Relaxed structures: amorphous La87Mg13 oxide

A learned potential made each cell by melting and quenching, and DFT then relaxed it at 0 K.

A cell of the glass, with its volume free (La36Mg5O59), relaxed in r2SCAN+rVV10:
100
Lattice="11.7535 0 0 0 11.7535 0 0 0 11.7535" pbc="T T T"
O 9.227 5.076 0.049
O 6.197 6.861 0.071
Mg 3.525 11.579 0.091
Mg 7.512 8.267 0.162
O 4.291 9.759 0.171
La 10.565 7.296 0.458
O 6.805 3.495 0.741
O 7.199 10.081 0.669
O 5.303 0.776 0.852
O 2.353 0.852 1.318
O 1.203 8.123 1.374
La 0.191 10.666 1.427
La 7.468 1.289 1.65
Mg 5.511 10.686 1.639
La 1.51 5.586 1.671
O 8.557 7.603 1.651
O 3.821 6.143 1.798
O 9.716 0.009 1.906
O 0.756 3.283 1.899
Mg 10.886 1.683 1.974
La 5.056 3.957 2.232
La 8.503 4.997 2.258
La 5.596 7.598 2.327
O 10.915 5.816 2.375
O 9.5 2.868 2.664
O 4.423 9.612 3.007
La 8.627 9.816 2.955
O 10.905 9.224 3.233
O 6.751 11.368 3.198
O 6.432 5.701 3.293
O 6.637 2.583 3.523
O 1.568 10.792 3.483
La 2.391 1.285 3.559
La 2.321 8.592 3.551
La 11.423 3.887 3.944
O 11.72 1.436 3.98
O 3.631 3.384 4.002
O 1.391 6.159 3.967
O 6.882 8.593 4.099
La 8.61 1.512 4.746
La 10.969 7.231 4.673
O 9.413 5.271 4.798
La 5.361 10.328 5.006
O 9.288 11.066 5.003
La 11.592 10.878 5.081
O 3.907 0.657 5.386
La 7.385 6.743 5.398
O 3.701 7.848 5.419
La 5.426 2.543 5.482
La 2.892 5.291 5.495
O 0.834 8.79 5.494
O 1.049 3.752 5.945
O 9.262 8.194 6.023
O 6.931 0.366 6.136
O 7.528 3.215 6.387
O 5.152 4.962 6.388
O 9.881 1.959 6.71
O 6.375 8.656 6.875
La 8.152 10.117 6.894
O 11.163 6.322 7.15
O 1.13 11.451 7.15
La 9.481 4.471 7.16
La 2.279 8.748 7.227
La 0.332 2.08 7.292
O 2.62 6.295 7.624
O 7.682 5.975 7.683
La 5.01 6.941 7.688
Mg 6.398 4.19 7.83
O 3.999 10.242 7.823
La 3.515 0.677 7.893
La 7.74 1.446 8.15
O 5.502 2.302 8.152
La 10.203 8.082 8.456
O 9.976 10.573 8.569
O 11.167 3.575 8.919
La 0.77 5.562 8.898
O 7.218 11.03 8.997
O 8.153 3.651 9.135
O 0.816 8.777 9.078
O 1.645 1.586 9.213
O 5.593 5.087 9.418
La 0.344 11.131 9.431
O 4.09 7.843 9.641
La 5.348 9.946 9.784
O 10.629 6.483 9.954
O 4.286 0.367 10.07
La 7.756 5.889 10.141
O 8.32 8.289 10.169
La 5.577 2.312 10.712
O 8.102 1.34 10.83
La 9.736 3.061 10.817
La 8.825 10.814 10.798
La 4.222 5.816 11.048
O 1.759 6.001 11.08
La 2.271 8.556 11.1
O 1.719 10.781 11.203
La 1.669 2.311 11.519
O 10.765 9.608 11.485
O 11.26 1.355 11.711
O 3.805 3.544 11.75

A cell of the glass, with its volume free (La36Mg6O60), relaxed in r2SCAN+rVV10:
102
Lattice="11.9164 0 0 0 11.9164 0 0 0 11.9164" pbc="T T T"
Mg 0.766 2.831 0.121
O 1.219 4.682 0.472
La 7.846 6.801 0.533
O 6.305 11.115 0.508
O 4.161 2.09 0.566
O 8.626 4.326 0.706
O 8.525 9.11 0.814
La 3.606 4.447 1.122
La 0.089 11.181 1.184
La 9.729 2.212 1.324
La 11.084 5.672 1.311
La 2.268 8.282 1.272
O 5.894 4.92 1.424
O 0.632 1.607 1.606
La 6.052 1.2 1.736
O 9.704 11.762 1.813
O 4.349 9.043 2.014
O 11.619 9.061 2.116
Mg 9.699 8.779 2.332
La 6.619 9.665 2.327
O 9.458 6.782 2.635
O 6.865 7.337 2.685
O 10.468 3.99 2.849
La 2.56 1.406 2.961
O 1.748 11.07 3.038
O 7.869 2.071 3.051
La 7.672 4.427 3.12
O 0.235 6.443 3.213
O 4.707 2.45 3.355
O 3.226 5.086 3.386
La 4.817 6.937 3.505
O 5.821 11.589 3.56
O 2.565 7.919 3.766
O 8.57 9.548 3.809
La 9.002 0.012 4.187
Mg 11.574 3.137 4.176
Mg 1.808 6.085 4.153
La 3.624 10.133 4.204
Mg 10.584 5.79 4.252
La 0.357 8.768 4.314
Mg 4.416 4.015 4.419
O 1.43 2.511 4.582
O 5.877 5.255 4.802
La 8.077 7.451 4.877
O 8.79 5.214 4.962
O 11.009 10.723 4.992
O 10.57 1.666 5.064
O 5.403 8.663 5.114
O 3.226 0.324 5.225
La 5.469 1.295 5.362
O 10.552 7.644 5.482
O 11.456 4.502 5.634
La 0.621 0.4 5.668
O 1.666 6.221 6.072
O 4.157 3.284 6.186
O 2.244 9.607 6.162
O 7.189 2.65 6.517
La 9.459 3.468 6.465
O 8.137 11.464 6.47
La 1.864 3.769 6.717
La 9.946 9.952 6.925
O 8.118 8.503 6.993
La 6.208 9.724 7.127
La 3.145 7.54 7.228
O 5.279 0.002 7.283
La 5.781 4.474 7.365
La 11.451 6.465 7.393
O 1.458 1.599 7.562
La 3.023 11.349 7.67
O 9.242 5.473 8.001
O 5.902 6.824 7.964
O 0.045 11.099 7.975
La 7.431 1.028 8.35
O 3.372 5.218 8.27
O 4.244 9.319 8.499
O 9.595 2.2 8.56
O 0.035 4.551 8.728
O 10.418 8.41 8.655
O 1.382 7.426 8.834
La 8.201 7.334 9.01
O 6.013 2.685 9.191
La 11.698 1.351 9.334
O 7.122 10.768 9.476
La 0.291 9.469 9.721
O 3.533 11.734 9.895
La 3.801 2.073 10.129
La 9.763 4.371 10.055
La 1.781 5.271 10.074
La 4.942 6.526 10.125
O 1.651 2.651 10.336
O 7.22 5.438 10.255
La 5.096 10.173 10.643
O 4.326 4.371 10.83
O 10.946 11.352 10.816
O 6.416 8.082 10.899
O 9.951 6.426 11.157
O 10.905 2.762 11.276
La 6.643 3.583 11.387
La 8.581 11.09 11.501
O 1.467 9.753 11.71
O 7.849 1.53 11.834
O 3.196 6.734 11.813

A cell of the glass, with its volume free (La36Mg5O59), relaxed in r2SCAN+rVV10:
100
Lattice="11.8324 0 0 0 11.8324 0 0 0 11.8324" pbc="T T T"
La 5.465 1.014 0.214
La 7.06 4.307 0.309
O 7.205 6.796 0.428
La 4.723 7.106 0.45
O 9.553 1.934 0.476
O 3.242 9.293 0.526
La 10.658 11.471 0.498
La 9.534 7.244 0.729
La 2.715 3.81 0.77
La 1.397 8.024 0.976
O 11.587 6.254 1.228
La 10.815 3.699 1.356
La 7.387 9.833 1.501
La 2.376 11.494 1.528
O 0.465 0.996 1.631
O 3.57 1.695 1.684
O 6.394 2.557 1.671
O 8.854 5.013 1.681
O 0.249 9.937 1.736
O 4.896 5.259 1.875
O 6.078 11.617 2.244
O 5.762 8.333 2.277
O 9.263 11.104 2.346
La 8.176 1.338 2.534
O 1.137 4.063 2.796
O 2.515 7.244 2.914
O 8.785 8.161 2.869
La 7.076 6.471 3.023
O 10.011 2.592 3.417
O 3.322 11.231 3.625
La 4.777 1.415 3.662
La 0.178 6.135 3.714
La 3.511 5.287 3.835
La 0.45 1.895 3.924
La 4.28 8.986 3.921
La 10.662 9.951 3.897
O 7.093 1.535 4.715
O 5.113 6.754 4.675
O 2.499 2.011 4.907
O 7.908 5.553 4.992
O 0.343 11.538 5.021
O 4.902 3.689 5.083
O 11.335 7.991 5.076
O 10.654 5.161 5.37
O 1.736 5.818 5.426
La 9.124 3.345 5.464
O 5.847 9.832 5.54
O 9.385 10.832 5.639
La 2.519 11.549 5.922
O 2.991 9.177 6.026
O 11.126 2.297 6.225
Mg 6.101 2.446 6.231
La 9.362 7.022 6.2
Mg 3.521 2.875 6.33
La 7.258 11.443 6.314
O 4.631 1.126 6.406
La 6.042 5.47 6.387
La 0.488 4.418 6.946
La 1.237 7.843 6.889
La 10.857 0.046 7.106
O 7.761 2.53 7.26
La 4.857 8.954 7.536
O 2.346 3.272 7.841
O 5.183 3.57 7.791
O 8.022 5.503 7.837
O 10.91 6.776 7.855
O 0.108 9.807 7.875
O 5.203 6.706 8.136
O 2.068 0.389 8.217
O 8.052 8.555 8.286
O 5.702 11.046 8.343
O 1.734 6.07 8.434
O 8.865 11.688 8.421
La 4.352 1.21 8.831
Mg 6.905 3.497 8.778
O 11.224 3.977 9.006
Mg 9.554 5.035 9.023
O 3.167 9.22 9.08
La 3.703 4.993 9.196
La 10.266 8.681 9.266
La 1.022 2.292 9.692
La 7.12 6.847 9.706
La 1.448 10.494 9.675
La 7.41 10.412 9.78
O 11.415 0.387 10.09
La 8.846 1.671 10.098
O 6.39 1.972 10.056
O 8.311 3.944 10.118
La 0.407 5.923 10.329
O 9.706 6.532 10.32
O 3.239 2.858 10.538
O 5.53 5.317 10.633
O 0.323 8.411 10.642
O 5.833 8.832 10.657
Mg 4.153 9.79 10.695
O 3.635 11.671 10.883
O 2.632 6.009 11.443
O 9.181 9.378 11.353
O 0.667 3.756 11.51
O 7.644 11.782 11.658

A cell of the glass, with its volume free (La36Mg6O60), relaxed in r2SCAN+rVV10:
102
Lattice="11.9954 0 0 0 11.9954 0 0 0 11.9954" pbc="T T T"
O 4.764 8.964 0.112
O 3.173 6.196 0.152
O 7.971 8.214 0.313
O 8.028 11.508 0.336
La 8.068 3.676 0.394
O 0.456 5.582 0.73
O 1.329 1.653 0.756
La 2.258 3.959 1.048
La 0.729 10.606 1.086
O 6.439 5.284 1.218
O 4.337 2.509 1.4
La 9.378 9.877 1.449
La 3.33 0.455 1.527
La 11.126 2.031 1.868
La 1.831 7.352 1.86
O 9.613 5.041 2.016
Mg 4.582 9.357 2.004
O 10.859 11.795 1.966
O 8.756 2.284 2.225
La 7.014 0.784 2.313
O 11.457 8.973 2.331
Mg 11.519 5.203 2.432
La 7.935 6.702 2.368
O 2.649 9.542 2.377
O 5.264 11.14 2.536
O 3.154 5.458 2.791
O 0.616 3.596 2.877
La 5.163 4.249 3.056
O 5.498 8.107 3.203
O 1.782 0.138 3.357
O 8.274 11.2 3.356
O 0.483 6.438 3.572
O 7.138 5.258 4.013
O 8.563 8.368 4.013
O 6.599 2.447 4.077
La 8.862 3.575 4.281
La 10.951 7.879 4.385
La 6.669 9.812 4.41
La 10.398 11.514 4.381
O 10.824 1.711 4.582
La 1.327 2.059 4.712
O 3.39 3.062 4.654
La 2.203 10.223 4.667
Mg 4.579 7.314 4.758
La 2.176 5.339 4.919
O 9.77 5.798 4.998
O 2.712 7.85 5.178
O 11.985 9.989 5.313
O 4.547 5.47 5.462
La 7.597 6.518 5.996
La 5.352 3.079 6.095
O 0.598 3.979 6.136
O 5.776 8.012 6.177
O 6.191 10.834 6.359
O 9.234 3.437 6.632
O 11.664 7.563 6.636
O 9.622 11.529 6.618
O 1.143 1.194 6.973
La 10.854 5.428 7.042
O 2.897 10.269 7.025
La 10.77 1.742 7.301
O 6.654 4.888 7.381
La 1.696 8.196 7.394
La 10.313 9.483 7.588
O 9.049 7.328 7.665
O 3.94 3.628 7.844
La 5.014 9.453 7.889
La 7.468 11.947 7.907
O 6.301 2.024 7.965
O 2.1 5.879 8.009
La 4.614 5.896 8.012
La 1.683 3.419 8.225
O 11.159 3.842 8.748
La 1.791 11.689 8.698
La 8.051 3.536 8.761
O 0.284 9.681 8.78
O 9.093 1.387 8.862
O 8.722 10.161 9.337
O 5.702 11.109 9.32
O 3.241 8.216 9.4
O 2.728 1.618 9.622
O 11.931 0.813 9.696
O 6.327 7.913 9.663
La 4.861 2.574 9.838
La 8.66 7.447 9.966
O 4.86 4.968 10.075
O 11.188 7.056 10.066
La 1.798 6.444 10.414
O 8.677 5.155 10.54
Mg 11.795 8.885 10.547
La 9.879 0.312 10.748
O 1.402 3.895 10.665
Mg 1.183 1.843 10.841
O 7 2.562 10.783
La 11.05 4.695 10.922
Mg 3.107 9.348 11.115
La 6.641 10.05 11.092
La 5.379 6.647 11.579
O 10.861 10.209 11.613
O 2.59 11.187 11.566
O 10.263 2.607 11.746
O 1.378 8.516 11.685
